Relaxed structures: I4/mcm Pt3Ge(112) on P-3m1 MgO2H2(0001)

2 cells of Pt3Ge(112) on 10 of MgO2H2(0001), with [11-1] along [1-100]; the film is strained by −0.1% and −3.2% in the plane and +3.3% along its normal. The learned potential PET-MAD placed the film on the substrate, for up to three pairs of terminations. DFT then relaxed up to 6 Å on each side of the interface, with the rest of the substrate held and the rest of the film rigid, and the same atoms of each slab alone.

The interface (20 Ge, 80 H, 40 Mg, 80 O and 60 Pt atoms), relaxed in r2SCAN+rVV10:
280
Lattice="0 5.4035 0 -15.5987 0 0 0 0 48" pbc="T T F"
H -14.028 0.891 7.383
H -10.908 0.891 7.383
H -7.788 0.891 7.383
H -4.668 0.891 7.383
H -1.549 0.891 7.383
H -15.588 3.593 7.383
H -12.468 3.593 7.383
H -9.348 3.593 7.383
H -6.228 3.593 7.383
H -3.109 3.593 7.383
O -14.034 0.896 8.338
O -10.914 0.896 8.338
O -7.794 0.896 8.338
O -4.675 0.896 8.338
O -1.555 0.896 8.338
O -15.594 3.598 8.338
O -12.474 3.598 8.338
O -9.354 3.598 8.338
O -6.235 3.598 8.338
O -3.115 3.598 8.338
Mg -14.034 2.698 9.361
Mg -10.915 2.698 9.361
Mg -7.795 2.698 9.361
Mg -4.675 2.698 9.361
Mg -1.555 2.698 9.361
Mg -15.594 5.399 9.361
Mg -12.474 5.399 9.361
Mg -9.355 5.399 9.361
Mg -6.235 5.399 9.361
Mg -3.115 5.399 9.361
O -15.592 1.796 10.408
O -12.472 1.796 10.408
O -9.353 1.796 10.408
O -6.233 1.796 10.408
O -3.113 1.796 10.408
O -14.032 4.498 10.408
O -10.912 4.498 10.408
O -7.793 4.498 10.408
O -4.673 4.498 10.408
O -1.553 4.498 10.408
H -15.597 1.798 11.367
H -12.477 1.798 11.367
H -9.357 1.798 11.367
H -6.237 1.798 11.367
H -3.118 1.798 11.367
H -14.037 4.5 11.367
H -10.917 4.5 11.367
H -7.797 4.5 11.367
H -4.678 4.5 11.367
H -1.558 4.5 11.367
H -14.039 0.901 11.988
H -10.919 0.901 11.988
H -7.799 0.901 11.988
H -4.68 0.901 11.988
H -1.56 0.901 11.988
H -12.479 3.602 11.988
H -9.359 3.602 11.988
H -6.24 3.602 11.988
H -3.12 3.602 11.988
H 0 3.602 11.988
O -14.039 0.901 12.952
O -10.919 0.901 12.952
O -7.799 0.901 12.952
O -4.68 0.901 12.952
O -1.56 0.901 12.952
O -12.479 3.602 12.952
O -9.359 3.602 12.952
O -6.24 3.602 12.952
O -3.12 3.602 12.952
O 0 3.602 12.952
Mg -12.479 0 13.99
Mg -9.359 0 13.99
Mg -6.24 0 13.99
Mg -3.12 0 13.99
Mg 0 0 13.99
Mg -14.039 2.702 13.99
Mg -10.919 2.702 13.99
Mg -7.799 2.702 13.99
Mg -4.68 2.702 13.99
Mg -1.56 2.702 13.99
O -12.479 1.801 15.028
O -9.359 1.801 15.028
O -6.24 1.801 15.028
O -3.12 1.801 15.028
O 0 1.801 15.028
O -14.039 4.503 15.028
O -10.919 4.503 15.028
O -7.799 4.503 15.028
O -4.68 4.503 15.028
O -1.56 4.503 15.028
H -12.479 1.801 15.993
H -9.359 1.801 15.993
H -6.24 1.801 15.993
H -3.12 1.801 15.993
H 0 1.801 15.993
H -14.039 4.503 15.993
H -10.919 4.503 15.993
H -7.799 4.503 15.993
H -4.68 4.503 15.993
H -1.56 4.503 15.993
H -14.039 0.901 16.561
H -10.919 0.901 16.561
H -7.799 0.901 16.561
H -4.68 0.901 16.561
H -1.56 0.901 16.561
H -12.479 3.602 16.561
H -9.359 3.602 16.561
H -6.24 3.602 16.561
H -3.12 3.602 16.561
H 0 3.602 16.561
O -14.039 0.901 17.526
O -10.919 0.901 17.526
O -7.799 0.901 17.526
O -4.68 0.901 17.526
O -1.56 0.901 17.526
O -12.479 3.602 17.526
O -9.359 3.602 17.526
O -6.24 3.602 17.526
O -3.12 3.602 17.526
O 0 3.602 17.526
Mg -12.479 0 18.564
Mg -9.359 0 18.564
Mg -6.24 0 18.564
Mg -3.12 0 18.564
Mg 0 0 18.564
Mg -14.039 2.702 18.564
Mg -10.919 2.702 18.564
Mg -7.799 2.702 18.564
Mg -4.68 2.702 18.564
Mg -1.56 2.702 18.564
O -12.479 1.801 19.602
O -9.359 1.801 19.602
O -6.24 1.801 19.602
O -3.12 1.801 19.602
O 0 1.801 19.602
O -14.039 4.503 19.602
O -10.919 4.503 19.602
O -7.799 4.503 19.602
O -4.68 4.503 19.602
O -1.56 4.503 19.602
H -12.537 1.798 20.561
H -9.378 1.789 20.562
H -6.217 1.795 20.562
H -3.065 1.794 20.561
H -15.595 1.873 20.56
H -13.989 4.464 20.561
H -10.875 4.513 20.562
H -7.806 4.508 20.563
H -4.724 4.507 20.562
H -1.618 4.471 20.56
H -14.123 0.82 21.22
H -1.475 0.827 21.222
H -10.969 0.891 21.218
H -7.797 0.888 21.225
H -4.636 0.884 21.218
H -12.412 3.633 21.171
H -9.341 3.595 21.179
H -6.27 3.602 21.179
H -3.188 3.627 21.171
H -0.009 3.732 21.186
O -12.476 3.617 22.129
O -9.359 3.602 22.14
O -6.244 3.602 22.14
O -3.126 3.616 22.13
O -0.003 3.633 22.141
O -14.061 0.885 22.177
O -10.93 0.891 22.178
O -7.802 0.886 22.186
O -4.673 0.89 22.178
O -1.542 0.886 22.179
Mg -14.046 2.711 23.132
Mg -1.558 2.711 23.137
Mg -10.924 2.702 23.178
Mg -7.802 2.695 23.184
Mg -4.679 2.701 23.177
Mg -12.489 5.397 23.229
Mg -9.363 5.401 23.227
Mg -6.241 5.401 23.227
Mg -3.115 5.397 23.229
Mg -0.002 0.003 23.289
O -12.505 1.819 24.201
O -9.368 1.819 24.235
O -6.236 1.819 24.234
O -3.1 1.819 24.204
O -0.002 1.849 24.248
O -10.911 4.491 24.238
O -7.802 4.482 24.246
O -4.693 4.491 24.237
O -14.031 4.473 24.25
O -1.574 4.474 24.252
H -12.698 1.985 25.128
H -2.912 1.981 25.132
H -15.594 2.193 25.143
H -9.442 1.919 25.187
H -6.171 1.917 25.187
H -7.799 4.211 25.166
H -10.761 4.319 25.172
H -4.842 4.311 25.17
H -13.928 4.363 25.199
H -1.687 4.361 25.2
Ge -0.032 0.412 27.071
Ge -11.723 0.538 27.059
Ge -7.831 0.458 27.089
Ge -3.939 0.539 27.058
Pt -11.727 3.015 27.21
Pt -3.936 3.015 27.21
Pt -13.617 4.769 28.126
Pt -9.837 4.772 28.133
Pt -5.825 4.773 28.132
Pt -2.046 4.769 28.126
Pt -14.105 2.064 28.189
Pt -9.367 2.071 28.212
Pt -6.297 2.072 28.212
Pt -1.558 2.064 28.187
Pt -11.735 1.096 29.588
Pt -3.927 1.095 29.588
Ge -11.736 3.509 29.622
Ge -3.924 3.508 29.622
Ge -7.832 3.245 29.733
Ge -0.033 3.236 29.717
Pt -7.831 0.26 29.818
Pt -0.032 0.253 29.81
Pt -13.839 2.049 31.127
Pt -9.629 2.045 31.131
Pt -6.032 2.045 31.131
Pt -1.823 2.048 31.127
Pt -13.265 4.745 31.111
Pt -10.203 4.742 31.112
Pt -5.46 4.741 31.108
Pt -2.398 4.745 31.114
Pt -7.833 3.862 32.326
Pt -0.034 3.863 32.327
Ge -7.828 0.856 32.403
Ge -0.029 0.856 32.403
Ge -11.732 0.529 32.695
Ge -3.933 0.529 32.695
Pt -11.73 2.946 32.776
Pt -3.931 2.946 32.776
Pt -14.148 2.079 33.989
Pt -9.316 2.065 33.988
Pt -6.349 2.079 33.989
Pt -1.517 2.065 33.988
Pt -13.582 4.777 33.988
Pt -9.881 4.771 33.992
Pt -5.782 4.777 33.988
Pt -2.082 4.771 33.992
Pt -11.738 1.2 35.204
Pt -3.939 1.2 35.204
Ge -11.735 3.591 35.246
Ge -3.936 3.591 35.246
Ge -7.837 3.251 35.595
Ge -0.038 3.251 35.595
Pt -7.834 0.265 35.658
Pt -0.035 0.265 35.658
Pt -13.226 4.768 36.78
Pt -10.241 4.759 36.78
Pt -5.427 4.768 36.78
Pt -2.441 4.759 36.78
Pt -13.845 2.074 36.896
Pt -9.628 2.066 36.895
Pt -6.045 2.074 36.896
Pt -1.829 2.066 36.895
Pt -7.836 4.006 38.049
Pt -0.037 4.006 38.049
Ge -11.728 0.85 38.181
Ge -3.929 0.85 38.181
Ge -7.834 0.975 38.646
Ge -0.034 0.975 38.646
Pt -11.734 3.288 38.618
Pt -3.935 3.288 38.618
Pt -13.586 5.192 39.528
Pt -9.88 5.191 39.533
Pt -5.787 5.192 39.528
Pt -2.081 5.191 39.533
Pt -14.095 2.519 39.715
Pt -9.371 2.518 39.716
Pt -6.296 2.519 39.715
Pt -1.572 2.518 39.716
Pt -11.732 1.446 40.564
Pt -3.933 1.446 40.564

The strained slab of I4/mcm Pt3Ge(112) alone (20 Ge and 60 Pt atoms), relaxed in r2SCAN+rVV10:
80
Lattice="0 5.4035 0 -15.5987 0 0 0 0 26.88" pbc="T T F"
Ge -11.735 0.534 6.666
Ge -3.936 0.533 6.666
Ge -7.834 0.429 6.752
Ge -0.035 0.429 6.752
Pt -11.735 3.022 6.868
Pt -3.935 3.022 6.868
Pt -13.616 4.778 7.788
Pt -9.853 4.778 7.787
Pt -5.816 4.778 7.788
Pt -2.054 4.778 7.788
Pt -14.105 2.078 7.858
Pt -9.363 2.078 7.857
Pt -6.306 2.078 7.858
Pt -1.563 2.078 7.858
Pt -11.734 1.102 9.207
Pt -3.935 1.102 9.207
Ge -11.73 3.512 9.277
Ge -3.931 3.512 9.278
Ge -7.834 3.253 9.376
Ge -0.035 3.253 9.376
Pt -7.835 0.269 9.469
Pt -0.035 0.269 9.47
Pt -13.829 2.063 10.776
Pt -9.638 2.064 10.776
Pt -6.03 2.063 10.776
Pt -1.838 2.063 10.776
Pt -13.26 4.762 10.754
Pt -10.208 4.765 10.759
Pt -5.461 4.763 10.755
Pt -2.408 4.765 10.759
Pt -7.836 3.884 11.968
Pt -0.036 3.884 11.968
Ge -7.831 0.879 12.05
Ge -0.032 0.879 12.05
Ge -11.735 0.553 12.342
Ge -3.936 0.553 12.342
Pt -11.733 2.97 12.423
Pt -3.934 2.97 12.423
Pt -14.151 2.102 13.637
Pt -9.319 2.089 13.635
Pt -6.352 2.102 13.637
Pt -1.52 2.089 13.635
Pt -13.585 4.8 13.635
Pt -9.884 4.794 13.639
Pt -5.785 4.8 13.635
Pt -2.085 4.794 13.639
Pt -11.741 1.224 14.851
Pt -3.942 1.224 14.851
Ge -11.738 3.614 14.893
Ge -3.939 3.614 14.893
Ge -7.84 3.274 15.242
Ge -0.041 3.274 15.242
Pt -7.837 0.288 15.305
Pt -0.038 0.288 15.305
Pt -13.229 4.791 16.427
Pt -10.244 4.782 16.427
Pt -5.43 4.791 16.427
Pt -2.444 4.782 16.427
Pt -13.848 2.097 16.543
Pt -9.631 2.089 16.542
Pt -6.048 2.097 16.543
Pt -1.832 2.089 16.542
Pt -7.839 4.03 17.696
Pt -0.04 4.03 17.696
Ge -11.731 0.874 17.828
Ge -3.932 0.874 17.828
Ge -7.837 0.998 18.293
Ge -0.037 0.998 18.293
Pt -11.737 3.311 18.265
Pt -3.938 3.311 18.265
Pt -13.589 5.215 19.175
Pt -9.883 5.214 19.18
Pt -5.79 5.215 19.175
Pt -2.084 5.214 19.18
Pt -14.098 2.543 19.362
Pt -9.374 2.541 19.363
Pt -6.299 2.543 19.362
Pt -1.575 2.541 19.363
Pt -11.735 1.469 20.211
Pt -3.936 1.469 20.211
